Relaxed structures from a DFT study of the reaction Si-CH3 + H2S → Si-SH + CH4 of one molecule with one Si-CH3 bond in hydrogenated amorphous silicon carbonitride (SiCN:H) with 39% H (modelled as Si36N22C28H54)

They can include metastable forms, forms that only their symmetry keeps from distorting, and reference structures, such as a clean host or a free molecule. Many lattices were held, and may come from another functional. Learned potentials proposed many of the starting structures, and made any amorphous part.

A cell of the film with the gas or its products, at a minimum along the reaction's path (28 C, 56 H, 22 N, 1 S and 36 Si atoms), relaxed in r2SCAN+rVV10:
143
Lattice="11.2505 -0.0813 -0.3651 -0.0861 11.3931 0.3412 -0.3669 0.3356 11.7494" pbc="T T T"
Si 7.002 0.408 -0.094
H 9.342 2.851 -0.098
C 9.588 3.922 -0.084
Si 10.941 8.065 0.099
H 3.531 0.833 0.196
H 5.965 1.397 0.299
H 0.138 5.91 0.279
Si 3.968 6.356 0.311
Si 2.497 8.717 0.329
Si 5.403 9.016 0.346
H 9.22 9.61 0.427
N 9.441 8.651 0.67
N 0.962 9.304 0.84
H 9.779 4.224 0.946
Si 8.125 7.519 0.899
N 2.587 7.141 1.009
N -0.039 6.509 1.085
N 3.895 9.45 1.143
H 5.993 5.24 1.179
C 6.586 8.354 1.617
C 5.142 5.734 1.662
H 8.825 11.156 1.675
C 7.746 11.297 1.816
H 8.302 2.885 1.945
H 9.645 6.241 2.003
Si 1.329 6.73 2.12
H 7.738 0.739 2.18
H 4.598 4.947 2.203
N 8.704 6.565 2.254
Si 0.903 9.585 2.534
H 7.61 4.553 2.646
S 7.258 3.243 2.706
Si 7.083 9.8 2.737
Si 5.71 7.113 2.818
H 9.304 9.354 2.772
H -0.089 10.652 2.767
Si 3.923 9.341 2.919
H 10.944 4.806 2.955
N 0.521 7.993 3.092
N 2.124 5.71 3.234
H 1.977 1.161 3.264
H 4.112 2.994 3.371
N 2.383 9.96 3.366
H 5.278 11.377 3.356
H 9.7 1.074 3.532
C 5.422 10.301 3.542
H 9.497 4.055 3.613
H 1.74 4.854 3.627
N 4.196 7.692 3.573
C 8.617 9.229 3.628
C 10.553 4.259 3.814
Si 8.573 7.366 3.831
H 11.066 3.298 3.861
N 6.891 6.973 4.116
C 1.83 0.936 4.326
H 5.242 2.063 4.377
C 4.386 2.75 4.405
Si 3.044 6.635 4.413
C 9.353 0.661 4.485
H 8.301 0.947 4.608
H 0.825 1.286 4.585
H 6.006 4.939 4.56
H 5.456 10.174 4.634
Si 0.305 8.019 4.805
Si 9.513 10.201 4.92
Si 1.785 10.528 4.91
H 6.508 6.933 5.056
C 10.012 7.002 5.093
H 9.912 1.162 5.286
Si 2.953 2.006 5.301
Si 4.936 4.288 5.322
C 0.075 9.846 5.303
Si 10.538 5.228 5.404
N 1.893 7.524 5.372
N 1.876 3.303 5.579
N 3.617 5.438 5.553
H 0.969 2.953 5.881
H 8.276 4.569 6.04
C 9.264 4.502 6.519
Si 2.3 4.671 6.494
H 7.896 9.303 6.538
C 8.977 9.519 6.587
C 2.422 10.034 6.592
H 6.395 2.989 6.74
H 9.47 3.437 6.709
N 0.748 5.331 6.727
H 5.017 10.75 6.702
Si 9.882 7.872 6.816
N 3.53 1.392 6.855
C 5.57 3.683 6.982
H 6.747 6.078 7.043
Si 2.107 8.135 6.969
Si 0.617 10.04 7.122
Si 3.719 11.041 7.386
H 8.904 0.609 7.546
H 0.672 6.032 7.467
H 4.25 7.506 7.621
Si 4.211 2.72 7.836
C 0.416 8.276 7.784
H 6.393 8.401 7.935
Si 6.334 5.034 8.04
C 3.021 4.181 8.137
N 9.014 7.06 8.121
Si 9.296 10.6 8.072
Si 9.234 5.313 8.192
C 3.306 7.47 8.187
H 6.393 11.199 8.421
H 2.139 3.835 8.704
C -0.082 10.726 8.718
H 0.328 0.29 8.8
H 10.526 5.016 8.883
N 6.04 8.612 8.869
H 6.04 1.797 9.001
N 3.807 10.492 9.03
H 7.978 3.462 9.052
C 7.81 4.549 9.073
Si 3.586 5.735 9.058
N 5.322 5.85 9.188
C 4.987 1.893 9.29
Si 3.493 8.796 9.536
Si 0.439 9.013 9.5
C 8.42 9.823 9.521
Si 6.606 10.168 9.464
Si 8.852 7.968 9.642
Si 4.322 0.263 9.92
Si 5.919 7.285 9.998
H 4.966 2.591 10.139
N 10.52 8.178 10.16
N 1.96 8.994 10.348
H 2.471 1.74 10.418
H 8.935 10.304 10.359
H 7.61 1.439 10.761
H 1.858 5.461 10.84
C 2.957 5.458 10.807
C 2.861 0.855 10.941
Si 7.764 5.116 10.851
C 7.631 7.027 10.864
H 3.274 4.426 11.02
C 4.505 7.988 10.969
H 10.147 4.37 11.092
C 5.717 10.753 11.05
H 1.945 11.547 11.383
H 6.556 4.58 11.529

A cell of the film with the gas or its products, at a minimum along the reaction's path (28 C, 56 H, 22 N, 1 S and 36 Si atoms), relaxed in r2SCAN+rVV10:
143
Lattice="11.2505 -0.0813 -0.3651 -0.0861 11.3931 0.3412 -0.3669 0.3356 11.7494" pbc="T T T"
Si 6.879 0.423 -0.081
Si 10.833 8.096 0.127
H 3.402 0.835 0.222
H 5.803 1.37 0.304
H -0.014 5.915 0.336
Si 3.848 6.372 0.348
Si 2.389 8.739 0.358
Si 5.29 9.038 0.373
H 9.141 9.674 0.472
S 7.646 3.688 0.679
N 9.341 8.707 0.699
N 11.094 6.461 0.763
H 0.739 1.638 0.885
C 0.508 2.706 0.877
Si 8.022 7.586 0.933
N 0.856 9.332 0.867
H 10.814 2.806 1.03
N 2.472 7.165 1.044
H 5.859 5.238 1.234
N 3.785 9.474 1.171
H 1.315 3.255 1.371
H 8.004 4.626 1.602
C 6.476 8.397 1.65
C 5.02 5.761 1.706
H 8.7 11.232 1.708
C 7.618 11.354 1.844
H 9.559 6.318 2.025
H 7.595 0.835 2.16
Si 1.214 6.757 2.155
H 4.459 4.998 2.266
N 8.609 6.622 2.276
H 11.059 10.604 2.427
Si 0.795 9.613 2.56
Si 5.604 7.144 2.847
H 9.192 9.407 2.795
Si 6.968 9.853 2.769
H 10.806 4.707 2.935
Si 3.814 9.366 2.946
N 0.411 8.026 3.123
H 1.94 1.156 3.256
N 2.003 5.738 3.272
H 4.072 3.043 3.397
N 2.275 9.979 3.392
H 5.15 11.409 3.396
H 9.558 1.098 3.534
H 9.272 4.147 3.578
N 4.089 7.721 3.603
C 5.304 10.334 3.577
H 1.632 4.872 3.66
C 8.506 9.276 3.652
C 10.34 4.251 3.81
H 10.746 3.242 3.913
Si 8.464 7.412 3.855
N 6.786 7.021 4.146
C 1.768 0.96 4.32
H 5.201 2.104 4.403
C 4.339 2.785 4.43
Si 2.939 6.662 4.441
C 9.235 0.699 4.502
H 0.763 1.337 4.543
H 8.179 0.964 4.643
H 5.957 4.963 4.624
H 5.336 10.2 4.668
Si 0.201 8.051 4.833
Si 9.407 10.238 4.945
Si 1.685 10.555 4.934
H 6.403 6.982 5.086
C 9.904 7.037 5.111
H 9.803 1.214 5.288
Si 2.885 2.032 5.298
C -0.029 9.884 5.33
Si 4.863 4.327 5.369
Si 10.394 5.247 5.39
N 1.786 7.546 5.404
N 1.799 3.332 5.545
N 3.527 5.466 5.576
H 0.882 2.979 5.807
H 8.113 4.67 6.017
C 9.094 4.549 6.499
Si 2.19 4.689 6.491
H 7.793 9.334 6.566
C 8.875 9.549 6.611
C 2.318 10.056 6.616
H 9.259 3.474 6.67
N 0.618 5.322 6.697
H 4.911 10.771 6.724
H 6.292 3.008 6.8
Si 9.78 7.9 6.84
N 3.433 1.418 6.865
C 5.471 3.708 7.039
Si 2.003 8.157 7
H 6.643 6.096 7.15
Si 0.514 10.067 7.149
H 0.537 6.016 7.445
Si 3.613 11.064 7.407
H 8.805 0.645 7.556
H 4.145 7.513 7.652
C 0.311 8.301 7.81
Si 4.094 2.742 7.863
H 6.268 8.394 7.966
C 2.894 4.203 8.149
Si 6.23 5.038 8.132
N 8.913 7.083 8.149
Si 9.193 10.635 8.092
Si 9.129 5.331 8.181
C 3.201 7.483 8.218
H 6.266 11.203 8.432
H 2.011 3.854 8.711
C -0.185 10.753 8.744
H 0.227 0.316 8.828
H 10.442 4.996 8.804
N 5.925 8.612 8.902
H 5.916 1.82 9.031
H 7.925 3.487 9.148
C 7.737 4.571 9.143
Si 3.462 5.748 9.095
N 3.695 10.51 9.051
C 4.861 1.911 9.319
N 5.203 5.841 9.271
Si 0.332 9.039 9.528
C 8.305 9.861 9.532
Si 6.486 10.178 9.48
Si 3.386 8.812 9.565
Si 8.745 8.017 9.657
Si 4.206 0.277 9.946
Si 5.802 7.293 10.048
H 4.837 2.606 10.169
N 10.407 8.213 10.188
H 2.354 1.754 10.445
N 1.852 9.013 10.377
H 8.806 10.334 10.383
H 7.471 1.456 10.763
Si 8.009 5.27 10.848
C 2.82 5.48 10.841
H 1.722 5.5 10.878
C 7.515 7.092 10.898
C 2.74 0.863 10.963
H 9.48 5.201 11.003
C 4.388 8.004 11.006
H 3.12 4.442 11.055
C 5.604 10.761 11.066
H 1.822 11.557 11.394
H 0.051 3.383 11.591

A cell of the film after the reaction, with the volatile product taken out (27 C, 52 H, 22 N, 1 S and 36 Si atoms), relaxed in r2SCAN+rVV10:
138
Lattice="11.2505 -0.0813 -0.3651 -0.0861 11.3931 0.3412 -0.3669 0.3356 11.7494" pbc="T T T"
Si 6.877 0.423 -0.081
Si 10.833 8.097 0.127
H 3.4 0.833 0.22
H 5.8 1.368 0.305
H -0.014 5.921 0.332
Si 3.849 6.373 0.348
Si 2.389 8.739 0.358
Si 5.29 9.038 0.373
H 9.139 9.674 0.473
S 7.641 3.685 0.673
N 9.341 8.707 0.699
N 11.095 6.463 0.762
Si 8.022 7.586 0.934
N 0.856 9.332 0.866
N 2.473 7.166 1.045
H 5.86 5.239 1.234
N 3.785 9.475 1.171
H 8.004 4.618 1.599
C 6.476 8.398 1.65
C 5.021 5.762 1.707
H 8.698 11.232 1.708
C 7.616 11.354 1.844
H 9.558 6.318 2.026
H 7.593 0.834 2.16
Si 1.214 6.759 2.155
H 4.46 4.999 2.266
N 8.609 6.622 2.277
H 11.059 10.604 2.427
Si 0.795 9.614 2.559
Si 5.605 7.145 2.848
H 9.192 9.408 2.796
Si 6.967 9.853 2.769
H 10.806 4.702 2.933
Si 3.814 9.366 2.946
N 0.412 8.027 3.123
H 1.939 1.155 3.258
N 2.002 5.74 3.273
H 4.075 3.043 3.397
N 2.275 9.979 3.392
H 5.15 11.409 3.397
H 9.552 1.1 3.538
H 9.272 4.146 3.579
N 4.089 7.721 3.603
C 5.304 10.334 3.577
H 1.634 4.872 3.659
C 8.506 9.277 3.652
C 10.341 4.249 3.81
H 10.743 3.24 3.918
Si 8.464 7.413 3.855
N 6.786 7.022 4.147
C 1.768 0.96 4.321
H 5.202 2.104 4.405
C 4.341 2.785 4.431
Si 2.939 6.663 4.441
C 9.231 0.698 4.505
H 0.764 1.335 4.548
H 8.175 0.962 4.647
H 5.957 4.963 4.624
H 5.335 10.199 4.668
Si 0.201 8.052 4.833
Si 9.407 10.238 4.946
Si 1.685 10.555 4.934
H 6.403 6.984 5.087
C 9.904 7.038 5.11
H 9.799 1.214 5.291
Si 2.887 2.032 5.299
C -0.03 9.884 5.331
Si 4.864 4.327 5.37
Si 10.395 5.248 5.388
N 1.787 7.547 5.404
N 1.8 3.333 5.545
N 3.528 5.467 5.576
H 0.883 2.98 5.809
H 8.114 4.672 6.015
C 9.094 4.551 6.497
Si 2.191 4.69 6.491
H 7.793 9.333 6.566
C 8.875 9.549 6.611
C 2.318 10.056 6.617
H 9.259 3.475 6.668
N 0.619 5.322 6.696
H 4.911 10.771 6.724
H 6.292 3.008 6.8
Si 9.781 7.9 6.84
N 3.433 1.418 6.866
C 5.471 3.709 7.039
Si 2.004 8.157 7
H 6.642 6.096 7.149
Si 0.515 10.067 7.149
H 0.537 6.016 7.444
Si 3.614 11.063 7.407
H 8.805 0.644 7.557
H 4.145 7.513 7.652
C 0.312 8.301 7.81
Si 4.094 2.743 7.863
H 6.269 8.394 7.967
C 2.895 4.204 8.149
Si 6.231 5.039 8.132
N 8.912 7.085 8.148
Si 9.193 10.635 8.093
Si 9.129 5.333 8.178
C 3.201 7.483 8.218
H 6.266 11.203 8.432
H 2.011 3.856 8.71
C -0.185 10.753 8.744
H 0.227 0.315 8.828
H 10.443 5 8.801
N 5.926 8.611 8.903
H 5.915 1.819 9.032
H 7.926 3.488 9.145
C 7.738 4.572 9.141
Si 3.464 5.749 9.095
N 3.696 10.509 9.05
C 4.86 1.911 9.32
N 5.204 5.841 9.271
Si 0.332 9.039 9.528
C 8.305 9.861 9.533
Si 6.486 10.177 9.481
Si 3.386 8.811 9.565
Si 8.745 8.016 9.657
Si 4.205 0.276 9.945
Si 5.803 7.293 10.049
H 4.837 2.605 10.171
N 10.407 8.213 10.188
H 2.353 1.751 10.44
N 1.853 9.012 10.377
H 8.806 10.334 10.384
H 7.468 1.456 10.762
Si 8.011 5.268 10.847
C 2.822 5.48 10.841
H 1.724 5.498 10.877
C 7.516 7.09 10.899
C 2.737 0.862 10.961
H 9.482 5.193 11.002
C 4.389 8.004 11.007
H 3.127 4.444 11.055
C 5.603 10.761 11.066
H 1.82 11.555 11.392

A cell of the film after the reaction, with the volatile product taken out (27 C, 52 H, 22 N, 1 S and 36 Si atoms), relaxed in r2SCAN+rVV10:
138
Lattice="11.2505 -0.0813 -0.3651 -0.0861 11.3931 0.3412 -0.3669 0.3356 11.7494" pbc="T T T"
Si 6.905 0.442 -0.116
H 11.151 5.796 -0.023
S 9.486 3.727 0.073
Si 10.8 8.086 0.111
H 3.405 0.866 0.212
H 5.905 1.485 0.243
Si 3.841 6.371 0.326
Si 2.358 8.731 0.34
Si 5.263 9.049 0.357
H 9.086 9.647 0.438
N 11.062 6.46 0.747
N 9.299 8.685 0.672
Si 7.985 7.556 0.92
N 0.825 9.32 0.852
N 2.454 7.153 1.019
N 3.752 9.474 1.151
H 9.209 4.209 1.297
H 5.865 5.225 1.271
C 6.445 8.395 1.631
C 5.007 5.754 1.703
H 8.69 11.219 1.701
C 7.608 11.353 1.825
H 9.528 6.32 2.016
H 7.588 0.829 2.147
Si 1.186 6.75 2.129
H 4.423 5.008 2.261
N 8.575 6.611 2.268
H 11.022 10.595 2.408
Si 0.764 9.61 2.543
Si 6.944 9.851 2.746
Si 5.574 7.152 2.838
H 9.166 9.397 2.782
Si 3.781 9.374 2.926
H 10.833 4.648 2.992
N 0.388 8.021 3.106
H 1.815 1.183 3.261
N 1.974 5.738 3.253
H 4 3.03 3.356
N 2.243 9.993 3.376
H 5.125 11.415 3.365
H 9.517 1.094 3.536
C 5.277 10.34 3.55
H 9.228 4.234 3.587
H 1.621 4.864 3.639
N 4.053 7.728 3.58
C 8.476 9.268 3.636
C 10.295 4.24 3.849
Si 8.43 7.403 3.84
H 10.602 3.2 3.978
N 6.748 7.03 4.139
C 1.693 0.964 4.327
H 5.139 2.095 4.356
C 4.279 2.778 4.388
Si 2.906 6.67 4.419
C 9.188 0.688 4.498
H 8.128 0.944 4.63
H 0.694 1.32 4.605
H 5.913 4.946 4.558
H 5.31 10.211 4.641
Si 0.166 8.044 4.816
Si 9.37 10.228 4.933
Si 1.643 10.557 4.919
H 6.37 6.974 5.079
C 9.868 7.028 5.103
H 9.742 1.203 5.293
Si 2.833 2.037 5.279
Si 4.821 4.32 5.315
C -0.068 9.875 5.314
Si 10.373 5.249 5.418
N 1.756 7.55 5.387
N 1.761 3.35 5.524
N 3.502 5.473 5.547
H 0.84 3.007 5.788
H 8.132 4.586 6.108
Si 2.17 4.701 6.473
H 7.754 9.325 6.55
C 9.129 4.527 6.57
C 8.835 9.541 6.599
C 2.279 10.064 6.603
N 0.607 5.34 6.705
H 4.874 10.78 6.713
N 3.393 1.428 6.843
H 6.26 3.014 6.752
H 9.351 3.465 6.753
Si 9.741 7.894 6.83
C 5.435 3.712 6.982
H 6.629 6.102 7.049
Si 1.966 8.165 6.981
Si 0.474 10.066 7.134
Si 3.575 11.074 7.393
H 0.531 6.036 7.452
H 8.761 0.631 7.555
H 4.108 7.54 7.63
Si 4.069 2.752 7.831
C 0.275 8.3 7.795
H 6.25 8.44 7.941
Si 6.197 5.065 8.041
C 2.878 4.214 8.124
N 8.873 7.084 8.141
Si 9.154 10.622 8.084
Si 9.104 5.34 8.239
C 3.165 7.502 8.198
H 6.255 11.235 8.433
H 1.994 3.867 8.688
C -0.225 10.749 8.73
H 0.183 0.312 8.815
N 5.897 8.649 8.875
H 5.893 1.835 9.012
H 10.383 5.044 8.95
N 3.661 10.527 9.04
H 7.826 3.482 9.081
C 7.662 4.569 9.097
Si 3.444 5.764 9.06
N 5.184 5.887 9.183
C 4.836 1.927 9.291
Si 3.348 8.828 9.548
Si 0.296 9.036 9.512
C 8.276 9.848 9.534
Si 6.465 10.203 9.477
Si 8.712 7.995 9.658
Si 4.179 0.297 9.931
Si 5.77 7.325 10
H 4.805 2.627 10.137
N 10.378 8.203 10.172
H 2.328 1.773 10.443
N 1.818 9.017 10.36
H 8.793 10.332 10.37
H 7.535 1.394 10.712
C 2.838 5.471 10.817
Si 7.528 5.149 10.854
H 1.74 5.448 10.87
C 7.48 7.054 10.88
C 2.725 0.888 10.961
H 3.179 4.443 11.018
C 4.365 8.017 10.981
C 5.573 10.788 11.061
H 1.813 11.578 11.413
H 6.299 4.649 11.515

A cell of the film after the gas was taken out (28 C, 54 H, 22 N and 36 Si atoms), relaxed in r2SCAN+rVV10:
140
Lattice="11.2505 -0.0813 -0.3651 -0.0861 11.3931 0.3412 -0.3669 0.3356 11.7494" pbc="T T T"
Si 7.02 0.414 -0.113
H 9.166 2.83 0.036
C 9.448 3.891 0.055
Si 10.947 8.06 0.095
H 3.537 0.832 0.193
H 6.005 1.435 0.261
H 0.14 5.904 0.267
Si 3.993 6.343 0.311
Si 2.507 8.701 0.323
Si 5.41 9.019 0.343
H 9.241 9.62 0.418
N 9.451 8.66 0.663
N 0.975 9.291 0.836
Si 8.134 7.531 0.902
N 2.601 7.122 1.002
H 9.525 4.203 1.097
N -0.034 6.501 1.076
N 3.899 9.445 1.137
H 6.015 5.197 1.252
C 6.593 8.37 1.617
C 5.158 5.725 1.686
H 8.825 11.187 1.683
C 7.745 11.328 1.816
H 9.64 6.236 2.015
H 7.732 0.798 2.147
Si 1.334 6.719 2.112
H 4.574 4.98 2.245
N 8.709 6.59 2.256
Si 0.909 9.575 2.527
Si 7.086 9.821 2.737
Si 5.725 7.122 2.823
H 9.309 9.372 2.768
H -0.083 10.643 2.756
Si 3.927 9.341 2.911
H 10.969 4.646 2.97
N 0.528 7.985 3.086
H 2.003 1.143 3.235
N 2.123 5.707 3.235
H 4.16 3.005 3.345
N 2.387 9.954 3.36
H 5.266 11.385 3.355
H 9.668 1.07 3.522
C 5.42 10.31 3.539
H 9.377 4.195 3.562
H 1.763 4.838 3.627
N 4.201 7.697 3.564
C 8.621 9.244 3.624
C 10.443 4.22 3.826
Si 8.575 7.378 3.827
H 10.775 3.187 3.942
N 6.893 7.008 4.13
C 1.857 0.935 4.3
H 5.295 2.07 4.348
C 4.435 2.753 4.378
Si 3.054 6.639 4.402
C 9.341 0.665 4.485
H 8.284 0.925 4.623
H 0.855 1.3 4.553
H 6.065 4.925 4.553
H 5.45 10.18 4.63
Si 0.311 8.014 4.799
Si 9.518 10.204 4.919
Si 1.791 10.528 4.902
H 6.509 6.971 5.069
C 10.014 7.002 5.089
H 9.903 1.178 5.276
Si 2.988 2.009 5.263
Si 4.974 4.295 5.307
C 0.081 9.848 5.297
Si 10.518 5.221 5.401
N 1.902 7.522 5.368
N 1.911 3.318 5.509
N 3.648 5.444 5.533
H 0.992 2.972 5.775
H 8.281 4.555 6.099
Si 2.317 4.671 6.457
H 7.903 9.301 6.537
C 9.279 4.5 6.557
C 8.984 9.517 6.585
C 2.428 10.036 6.585
H 6.41 2.986 6.741
H 9.504 3.438 6.745
N 0.754 5.311 6.686
H 5.024 10.749 6.697
N 3.545 1.399 6.828
Si 9.888 7.868 6.816
C 5.587 3.685 6.974
H 6.783 6.067 7.04
Si 2.114 8.136 6.963
Si 0.623 10.038 7.117
H 0.678 6.005 7.435
Si 3.724 11.045 7.376
H 8.914 0.608 7.541
H 4.257 7.511 7.609
Si 4.219 2.725 7.817
C 0.423 8.273 7.778
H 6.387 8.415 7.927
Si 6.353 5.034 8.039
C 3.027 4.186 8.109
N 9.021 7.061 8.127
Si 9.304 10.597 8.07
Si 9.248 5.317 8.226
C 3.315 7.474 8.179
H 6.401 11.209 8.419
H 2.144 3.841 8.674
C -0.074 10.722 8.714
H 0.336 0.286 8.797
H 10.536 5.029 8.934
N 6.042 8.623 8.865
H 6.038 1.805 8.999
Si 3.597 5.738 9.041
N 3.807 10.498 9.023
H 7.99 3.462 9.077
C 7.817 4.549 9.097
N 5.333 5.861 9.168
C 4.982 1.898 9.279
Si 3.501 8.797 9.531
Si 0.446 9.009 9.496
C 8.425 9.826 9.52
Si 6.612 10.175 9.462
Si 8.857 7.971 9.645
Si 4.322 0.267 9.913
Si 5.926 7.293 9.991
H 4.953 2.599 10.125
N 10.526 8.178 10.156
N 1.969 8.987 10.343
H 2.469 1.741 10.419
H 8.941 10.308 10.356
H 7.639 1.411 10.729
H 1.891 5.434 10.844
C 2.989 5.447 10.798
C 2.864 0.855 10.939
Si 7.724 5.117 10.874
C 7.631 7.033 10.867
H 3.321 4.416 10.998
C 4.515 7.988 10.966
C 5.718 10.761 11.046
H 10.066 4.304 11.334
H 1.952 11.544 11.385
H 6.469 4.618 11.496
